Relaxed structures from a DFT study of randomly placed Ti atoms on Al sites in Ti3Al (P63/mmc); 6.2 per 100 lattice sites, or 25% of the Al sites

They can include metastable forms, forms that only their symmetry keeps from distorting, and reference structures, such as a clean host or a free molecule. Many lattices were held, and may come from another functional. Learned potentials proposed many of the starting structures, and made any amorphous part.

A periodic cell (36 Al and 156 Ti atoms), relaxed in PBEsol with the lattice free:
192
Lattice="5.7213 9.9097 9.226 5.7185 -9.9045 9.2221 11.4289 -0.0002 -9.2173" pbc="T T T"
Ti 11.443 -1.655 -5.755
Ti 12.887 0.848 -5.757
Ti 9.991 0.854 -5.759
Al 11.455 -3.286 -3.453
Ti 14.293 -3.26 -3.456
Ti 10 -0.819 -3.453
Ti 12.902 -0.832 -3.453
Al 14.285 1.649 -3.46
Al 8.581 1.656 -3.452
Ti 12.828 4.118 -3.458
Ti 7.158 -0.813 -3.448
Ti 11.441 1.686 -3.448
Ti 14.289 -6.637 -1.153
Ti 5.713 -1.661 -1.17
Ti 4.259 0.849 -1.152
Al 11.433 3.302 -1.156
Ti 14.268 3.31 -1.16
Ti 12.83 5.809 -1.157
Ti 10.049 -4.099 -1.144
Ti 12.843 -4.114 -1.143
Ti 15.733 -4.124 -1.149
Ti 11.436 -1.677 -1.144
Al 14.286 -1.658 -1.143
Al 8.585 -1.632 -1.137
Ti 9.973 0.844 -1.148
Ti 12.878 0.831 -1.141
Ti 15.699 0.806 -1.147
Ti 7.172 0.852 -1.15
Ti 8.585 3.269 -1.141
Ti 15.732 5.811 -1.147
Al 11.441 -3.301 1.148
Ti 1.46 -0.831 1.147
Ti 4.263 -0.841 1.148
Ti 14.295 1.702 1.132
Al 11.433 6.618 1.143
Al 14.29 -8.25 1.157
Ti 17.151 -8.236 1.152
Ti 10.042 -5.784 1.164
Ti 12.836 -5.801 1.162
Ti 15.728 -5.803 1.159
Al 5.717 -3.286 1.158
Ti 8.582 -3.27 1.155
Ti 14.297 -3.287 1.156
Ti 17.145 -3.329 1.16
Ti 7.171 -0.849 1.15
Ti 9.974 -0.846 1.16
Ti 12.891 -0.842 1.156
Ti 15.694 -0.835 1.166
Al 2.861 1.643 1.152
Al 8.566 1.635 1.156
Ti 5.714 1.66 1.162
Ti 11.413 1.656 1.152
Ti 17.156 1.672 1.186
Ti 7.13 4.099 1.161
Ti 10.036 4.097 1.167
Ti 12.848 4.149 1.15
Ti 15.741 4.16 1.172
Al 17.159 6.631 1.156
Ti 14.297 6.659 1.162
Ti 15.7 9.084 1.158
Ti 10.013 5.759 3.445
Ti 12.894 5.802 3.437
Ti 11.425 8.275 3.446
Ti 12.887 -9.044 3.465
Ti 8.572 -6.617 3.458
Al 11.432 -6.597 3.466
Ti 14.292 -6.622 3.467
Al 17.15 -6.604 3.461
Ti 4.297 -4.111 3.452
Ti 7.125 -4.111 3.454
Ti 10.024 -4.11 3.463
Ti 12.847 -4.123 3.466
Ti 15.743 -4.117 3.467
Ti 18.558 -4.12 3.463
Ti 5.709 -1.674 3.459
Al 8.563 -1.656 3.465
Ti 11.434 -1.683 3.467
Al 14.295 -1.666 3.468
Ti 17.153 -1.678 3.466
Al 2.863 -1.644 3.455
Ti 4.255 0.831 3.461
Ti 7.161 0.823 3.46
Ti 9.971 0.827 3.462
Ti 12.882 0.792 3.469
Ti 15.702 0.841 3.468
Ti 18.604 0.836 3.469
Ti 8.574 3.24 3.466
Ti 2.86 3.264 3.462
Al 5.709 3.281 3.454
Ti 11.515 3.278 3.468
Ti 14.35 3.311 3.463
Al 17.179 3.318 3.477
Ti 7.128 5.751 3.489
Ti 15.767 5.819 3.466
Ti 18.561 5.812 3.464
Ti 14.287 8.277 3.49
Ti 11.441 6.581 5.716
Al 8.569 -8.253 5.764
Ti 11.432 -8.225 5.768
Ti 4.302 -5.79 5.764
Ti 7.117 -5.799 5.768
Ti 10.021 -5.796 5.772
Ti 12.85 -5.805 5.772
Ti 15.755 -5.797 5.769
Al 5.71 -3.307 5.75
Ti 8.566 -3.288 5.771
Ti 11.426 -3.322 5.75
Ti 14.302 -3.287 5.776
Al 17.149 -3.297 5.777
Ti 20.001 -3.261 5.77
Ti 7.156 -0.855 5.767
Ti 9.965 -0.855 5.775
Ti 4.26 -0.847 5.765
Ti 12.883 -0.848 5.777
Ti 15.696 -0.827 5.768
Ti 18.601 -0.834 5.772
Al 8.55 1.628 5.773
Ti 11.391 1.633 5.76
Ti 5.705 1.662 5.772
Ti 14.221 1.71 5.8
Ti 17.152 1.692 5.769
Al 20.006 1.659 5.768
Ti 4.299 4.121 5.77
Ti 7.097 4.092 5.781
Ti 9.979 4.098 5.757
Ti 15.776 4.128 5.772
Ti 18.576 4.127 5.77
Ti 12.92 4.178 5.755
Al 5.702 6.609 5.785
Ti 8.566 6.615 5.772
Ti 14.322 6.649 5.777
Ti 9.976 9.086 5.771
Ti 11.484 3.328 8.003
Ti 7.176 -9.059 8.067
Al 5.713 -6.612 8.084
Ti 8.574 -6.635 8.071
Al 11.437 -6.613 8.076
Ti 7.123 -4.125 8.072
Ti 10.028 -4.125 8.082
Ti 12.856 -4.128 8.081
Ti 15.759 -4.117 8.073
Ti 5.71 -1.699 8.077
Al 8.566 -1.656 8.078
Ti 11.433 -1.689 8.077
Al 14.304 -1.651 8.063
Ti 17.148 -1.673 8.068
Al 20.004 -1.634 8.066
Ti 7.153 0.831 8.077
Ti 9.981 0.846 8.074
Ti 12.881 0.827 8.076
Ti 15.7 0.845 8.063
Ti 18.61 0.85 8.076
Ti 21.407 0.85 8.076
Ti 5.66 3.285 8.102
Ti 8.57 3.27 8.072
Ti 14.339 3.31 8.092
Al 17.17 3.311 8.077
Ti 7.116 5.799 8.074
Ti 10.019 5.808 8.063
Ti 12.872 5.83 8.074
Ti 5.716 8.245 8.07
Al 8.57 8.271 8.079
Ti 7.133 -5.803 10.376
Ti 10.029 -5.802 10.384
Ti 8.585 -3.287 10.381
Ti 11.479 -3.298 10.441
Ti 14.308 -3.299 10.371
Ti 7.165 -0.842 10.383
Ti 9.989 -0.838 10.375
Ti 12.878 -0.816 10.371
Ti 15.694 -0.825 10.38
Ti 18.599 -0.819 10.383
Al 8.571 1.653 10.376
Ti 11.433 1.7 10.367
Al 14.301 1.663 10.39
Ti 17.147 1.695 10.377
Ti 7.134 4.132 10.368
Ti 10.03 4.13 10.356
Ti 12.856 4.136 10.369
Ti 8.581 6.65 10.371
Ti 10.022 -4.124 12.685
Al 8.574 -1.651 12.681
Ti 11.414 -1.657 12.699
Ti 14.271 -1.691 12.673
Ti 9.979 0.839 12.679
Ti 12.883 0.841 12.682
Ti 15.7 0.847 12.684
Ti 8.577 3.28 12.675
Ti 11.426 3.319 12.703
Ti 9.968 -0.828 14.993
Ti 12.878 -0.831 14.984
Ti 11.429 1.676 14.989

A periodic cell (36 Al and 156 Ti atoms), relaxed in PBEsol with the lattice free:
192
Lattice="-8.5709 4.9454 9.215 -5.7282 9.8976 -9.232 -11.4435 -9.8941 -4.6204" pbc="T T T"
Al -14.312 -1.647 -10.39
Ti -18.604 0.807 -10.385
Ti -15.712 0.831 -10.394
Ti -12.912 0.847 -10.394
Ti -17.192 3.283 -10.42
Ti -14.308 3.28 -10.395
Al -11.459 3.305 -10.39
Ti -10.047 5.783 -10.385
Ti -14.296 -3.256 -8.086
Ti -18.613 -0.838 -8.09
Ti -15.713 -0.834 -8.088
Ti -12.914 -0.826 -8.087
Al -20.02 1.644 -8.076
Ti -17.169 1.669 -8.09
Al -14.321 1.654 -8.091
Ti -11.473 1.686 -8.087
Ti -18.575 4.119 -8.088
Ti -15.766 4.112 -8.091
Ti -12.869 4.111 -8.085
Ti -10.065 4.106 -8.087
Ti -14.312 6.617 -8.091
Al -11.45 6.589 -8.094
Ti -8.589 6.614 -8.087
Ti -7.181 9.047 -8.079
Al -11.44 -6.584 -5.776
Ti -15.749 -4.095 -5.784
Ti -12.855 -4.098 -5.774
Ti -10.051 -4.104 -5.772
Ti -17.158 -1.669 -5.783
Ti -11.466 -1.668 -5.779
Al -14.313 -1.638 -5.784
Ti -18.625 0.845 -5.784
Ti -15.721 0.846 -5.783
Ti -7.164 0.824 -5.789
Ti -12.931 0.854 -5.78
Ti -10.04 0.852 -5.784
Al -22.879 3.305 -5.781
Ti -20.03 3.266 -5.783
Al -17.178 3.298 -5.787
Ti -14.326 3.264 -5.782
Al -11.465 3.306 -5.791
Ti -8.597 3.298 -5.787
Ti -5.708 3.274 -5.779
Ti -21.481 5.788 -5.79
Ti -18.574 5.788 -5.784
Ti -15.775 5.783 -5.785
Ti -12.871 5.781 -5.777
Ti -10.039 5.79 -5.78
Ti -7.127 5.786 -5.781
Ti -4.308 5.782 -5.78
Al -14.315 8.233 -5.778
Ti -11.451 8.198 -5.768
Al -8.578 8.235 -5.777
Ti -5.72 8.211 -5.776
Ti -9.996 10.704 -5.763
Ti -8.606 -1.616 -5.714
Ti -11.426 -8.241 -3.474
Ti -15.738 -5.751 -3.477
Ti -12.856 -5.751 -3.474
Ti -10.031 -5.782 -3.467
Al -17.148 -3.277 -3.475
Al -11.442 -3.288 -3.47
Ti -8.581 -3.284 -3.465
Ti -14.299 -3.249 -3.476
Ti -7.143 -0.851 -3.457
Ti -18.608 -0.825 -3.471
Ti -15.709 -0.829 -3.472
Ti -12.914 -0.832 -3.468
Al -14.325 1.65 -3.468
Ti -8.582 1.634 -3.498
Ti -22.879 1.684 -3.486
Al -20.024 1.653 -3.476
Ti -17.176 1.666 -3.48
Ti -11.463 1.662 -3.477
Ti -5.702 1.661 -3.453
Ti -24.283 4.105 -3.486
Ti -21.482 4.108 -3.482
Ti -18.598 4.115 -3.484
Ti -15.78 4.106 -3.477
Ti -12.897 4.101 -3.476
Ti -9.985 4.119 -3.498
Ti -7.11 4.122 -3.462
Ti -4.294 4.122 -3.463
Ti -11.44 6.547 -3.454
Al -22.881 6.597 -3.481
Ti -20.034 6.627 -3.483
Al -17.178 6.596 -3.477
Ti -14.321 6.617 -3.477
Ti -8.56 6.625 -3.469
Al -5.704 6.605 -3.469
Ti -18.632 9.047 -3.484
Ti -12.892 9.044 -3.468
Ti -9.98 9.043 -3.46
Ti -15.718 9.065 -3.481
Ti -11.429 11.553 -3.466
Ti -10.022 -0.834 -3.448
Ti -15.749 -4.098 -1.162
Ti -12.846 -4.095 -1.16
Ti -10.031 -4.103 -1.167
Ti -7.123 -4.103 -1.155
Ti -17.159 -1.666 -1.167
Ti -11.444 -1.674 -1.161
Ti -5.709 -1.688 -1.154
Al -20.008 -1.634 -1.171
Al -14.304 -1.636 -1.159
Ti -21.422 0.845 -1.175
Ti -18.622 0.839 -1.168
Ti -15.723 0.833 -1.165
Ti -9.986 0.833 -1.159
Ti -7.157 0.822 -1.169
Ti -12.896 0.855 -1.167
Ti -20.039 3.279 -1.17
Ti -17.19 3.298 -1.197
Ti -14.312 3.274 -1.168
Ti -8.54 3.277 -1.164
Al -5.693 3.3 -1.156
Ti -11.407 3.372 -1.221
Ti -18.594 5.799 -1.173
Ti -15.776 5.789 -1.174
Ti -12.889 5.796 -1.156
Ti -9.967 5.803 -1.152
Ti -7.091 5.8 -1.158
Ti -17.172 8.228 -1.171
Ti -11.433 8.22 -1.155
Al -14.315 8.252 -1.182
Al -8.56 8.259 -1.159
Ti -15.698 10.737 -1.178
Ti -12.889 10.74 -1.181
Ti -9.984 10.735 -1.164
Ti -14.293 13.178 -1.175
Ti -14.296 -6.582 -1.137
Al -8.58 -1.655 -1.15
Al -2.855 -1.658 -1.14
Ti -4.24 0.83 -1.144
Ti -1.443 0.843 -1.139
Ti -2.847 3.279 -1.149
Ti -15.742 -5.778 1.143
Al -17.15 -3.287 1.145
Ti -14.293 -3.272 1.142
Al -11.439 -3.3 1.141
Ti -20.006 -3.245 1.145
Ti -9.985 -0.857 1.14
Ti -7.184 -0.862 1.144
Ti -21.405 -0.826 1.14
Ti -18.606 -0.83 1.144
Ti -15.705 -0.844 1.144
Ti -12.893 -0.848 1.138
Al -14.308 1.629 1.139
Al -8.563 1.63 1.136
Al -20.026 1.654 1.137
Ti -17.17 1.667 1.143
Ti -11.437 1.665 1.129
Ti -5.719 1.65 1.139
Ti -18.595 4.118 1.14
Ti -15.769 4.096 1.138
Ti -12.882 4.082 1.135
Ti -9.974 4.101 1.134
Ti -7.101 4.114 1.149
Al -17.184 6.606 1.12
Ti -14.318 6.603 1.131
Ti -8.56 6.633 1.149
Ti -15.713 9.058 1.136
Ti -12.884 9.065 1.125
Ti -9.976 9.052 1.145
Al -14.296 11.54 1.14
Ti -4.267 -0.851 1.155
Ti -2.85 1.683 1.207
Ti -11.452 6.538 1.192
Ti -18.554 -4.102 3.448
Al -14.301 -1.653 3.444
Ti -11.444 -1.696 3.449
Ti -12.886 0.829 3.441
Ti -9.991 0.81 3.425
Ti -7.154 0.795 3.441
Ti -14.296 3.256 3.448
Ti -8.551 3.301 3.426
Ti -17.157 -1.683 3.452
Ti -15.713 0.829 3.452
Ti -11.387 3.305 3.468
Ti -5.702 3.269 3.455
Ti -12.866 5.758 3.477
Ti -9.983 5.797 3.461
Ti -7.103 5.799 3.452
Ti -11.413 8.242 3.456
Ti -15.703 -0.843 5.75
Al -14.292 1.634 5.749
Ti -8.574 1.685 5.701
Ti -11.443 1.644 5.757
Ti -12.829 4.091 5.755
Ti -10.006 4.135 5.771
Ti -7.118 4.143 5.765
Al -11.416 6.604 5.764

A periodic cell (36 Al and 156 Ti atoms), relaxed in PBEsol with the lattice free:
192
Lattice="0.0053 0.0108 13.8342 11.4232 -9.9117 -0.0033 11.4252 9.9141 0.0122" pbc="T T T"
Ti 7.117 -5.8 1.149
Ti 10.025 -5.799 1.149
Al 5.711 -3.318 1.14
Ti 8.564 -3.273 1.149
Ti 1.466 -0.848 1.149
Ti 12.865 -0.825 1.149
Ti 18.6 -0.83 1.15
Al 2.864 1.645 1.142
Al 8.566 1.645 1.146
Ti 11.433 -8.237 1.154
Ti 12.834 -5.788 1.153
Ti 15.748 -5.789 1.159
Al 11.423 -3.295 1.167
Ti 14.289 -3.268 1.157
Al 17.141 -3.29 1.155
Ti 4.258 -0.858 1.153
Ti 7.163 -0.855 1.156
Ti 9.959 -0.842 1.154
Ti 15.692 -0.818 1.152
Ti 21.412 -0.834 1.153
Ti 5.713 1.666 1.155
Ti 11.419 1.689 1.165
Al 14.279 1.658 1.162
Ti 17.135 1.684 1.159
Al 19.996 1.657 1.156
Ti 7.121 4.117 1.162
Ti 10.023 4.111 1.161
Ti 12.822 4.111 1.156
Ti 15.729 4.112 1.161
Ti 8.572 6.635 1.158
Al 11.431 6.604 1.171
Ti 14.283 6.633 1.16
Ti 14.29 -6.595 3.436
Ti 14.282 -1.621 3.43
Ti 4.27 0.789 3.449
Ti 8.585 -6.639 3.451
Ti 11.462 -6.631 3.478
Ti 7.124 -4.124 3.457
Ti 10.016 -4.127 3.455
Ti 12.84 -4.105 3.462
Ti 15.747 -4.097 3.465
Al 2.849 -1.676 3.455
Ti 5.71 -1.715 3.463
Al 8.573 -1.665 3.457
Ti 11.418 -1.66 3.461
Ti 17.147 -1.652 3.457
Al 19.996 -1.639 3.467
Ti 1.446 0.803 3.452
Ti 7.159 0.794 3.453
Ti 9.963 0.848 3.465
Ti 21.4 0.837 3.462
Ti 12.87 0.853 3.467
Ti 15.689 0.865 3.471
Ti 18.597 0.859 3.462
Ti 5.73 3.257 3.498
Ti 8.587 3.304 3.454
Al 11.424 3.312 3.464
Ti 14.267 3.279 3.458
Al 17.137 3.304 3.454
Ti 7.118 5.812 3.459
Ti 10.024 5.805 3.465
Ti 12.825 5.788 3.465
Ti 15.719 5.783 3.47
Ti 11.426 8.222 3.467
Ti 7.153 -5.797 5.743
Al 11.414 -3.286 5.75
Ti 2.893 1.711 5.728
Ti 11.417 -8.246 5.772
Ti 10.033 -5.793 5.761
Ti 12.843 -5.766 5.768
Ti 15.72 -5.724 5.759
Ti 5.707 -3.383 5.796
Ti 8.576 -3.279 5.763
Al 17.147 -3.264 5.766
Ti 14.283 -3.244 5.77
Ti 4.252 -0.861 5.761
Ti 7.155 -0.862 5.764
Ti 1.458 -0.833 5.766
Ti 9.954 -0.812 5.762
Ti 12.864 -0.811 5.771
Ti 15.69 -0.815 5.775
Ti 18.597 -0.814 5.768
Ti 21.399 -0.83 5.773
Ti 5.706 1.592 5.766
Ti 8.481 1.718 5.764
Ti 11.406 1.696 5.768
Al 14.273 1.669 5.772
Ti 17.146 1.685 5.778
Al 20.003 1.658 5.772
Ti 10.022 4.132 5.772
Ti 12.816 4.116 5.772
Ti 15.696 4.106 5.754
Ti 7.141 4.198 5.766
Al 11.425 6.619 5.767
Ti 14.271 6.623 5.777
Ti 8.57 6.672 5.774
Ti 5.725 3.257 8.035
Ti 17.145 3.369 8.047
Ti 8.581 -6.63 8.067
Al 11.429 -6.601 8.083
Ti 14.283 -6.617 8.066
Ti 7.157 -4.12 8.087
Ti 10.036 -4.105 8.078
Ti 12.844 -4.118 8.058
Ti 15.744 -4.103 8.069
Al 2.847 -1.658 8.073
Ti 5.71 -1.699 8.067
Al 8.57 -1.654 8.074
Ti 14.236 -1.652 8.142
Ti 17.138 -1.66 8.08
Ti 11.406 -1.642 8.057
Al 19.992 -1.63 8.071
Ti 1.454 0.847 8.06
Ti 4.256 0.801 8.076
Ti 7.159 0.799 8.085
Ti 9.962 0.858 8.067
Ti 12.871 0.854 8.074
Ti 15.686 0.859 8.076
Ti 18.6 0.858 8.085
Ti 21.401 0.856 8.08
Ti 8.578 3.306 8.08
Al 11.422 3.316 8.08
Ti 14.279 3.294 8.083
Ti 7.112 5.807 8.079
Ti 10.017 5.81 8.086
Ti 12.812 5.809 8.088
Ti 15.694 5.794 8.099
Ti 11.423 8.25 8.086
Ti 11.437 -8.212 10.376
Ti 7.127 -5.792 10.373
Ti 10.02 -5.779 10.382
Ti 12.84 -5.777 10.381
Ti 15.752 -5.793 10.369
Al 5.716 -3.301 10.391
Ti 8.583 -3.267 10.386
Ti 11.479 -3.262 10.357
Ti 14.305 -3.296 10.398
Al 17.139 -3.289 10.384
Ti 4.266 -0.85 10.378
Ti 7.163 -0.85 10.383
Ti 1.468 -0.82 10.376
Ti 9.964 -0.824 10.38
Ti 12.855 -0.784 10.404
Ti 15.694 -0.816 10.384
Ti 18.588 -0.821 10.389
Ti 21.416 -0.789 10.374
Al 2.865 1.655 10.386
Ti 5.717 1.67 10.379
Al 8.567 1.653 10.393
Ti 11.422 1.703 10.384
Al 14.277 1.668 10.383
Ti 17.135 1.698 10.379
Al 20.003 1.671 10.39
Ti 7.113 4.12 10.375
Ti 10.017 4.127 10.386
Ti 12.829 4.132 10.392
Ti 15.727 4.124 10.389
Ti 8.554 6.623 10.376
Ti 11.382 6.646 10.428
Ti 14.274 6.645 10.398
Ti 8.573 -6.621 12.682
Al 11.436 -6.596 12.674
Ti 14.295 -6.635 12.68
Ti 7.124 -4.113 12.68
Ti 10.035 -4.099 12.686
Ti 12.838 -4.106 12.69
Ti 15.746 -4.111 12.691
Ti 5.719 -1.683 12.682
Ti 11.42 -1.663 12.684
Ti 17.138 -1.671 12.686
Ti 20.044 -1.661 12.658
Al 2.869 -1.648 12.681
Al 8.569 -1.645 12.685
Al 14.287 -1.637 12.689
Ti 4.266 0.837 12.679
Ti 7.173 0.837 12.685
Ti 9.981 0.845 12.688
Ti 1.47 0.852 12.683
Ti 12.883 0.866 12.696
Ti 15.681 0.86 12.685
Ti 18.593 0.858 12.683
Ti 21.408 0.863 12.693
Al 5.718 3.302 12.688
Ti 8.572 3.268 12.687
Al 11.428 3.308 12.691
Ti 14.288 3.283 12.69
Al 17.142 3.317 12.702
Ti 7.115 5.797 12.691
Ti 10.01 5.77 12.705
Ti 12.841 5.801 12.695
Ti 15.738 5.802 12.694
Ti 11.455 8.271 12.704
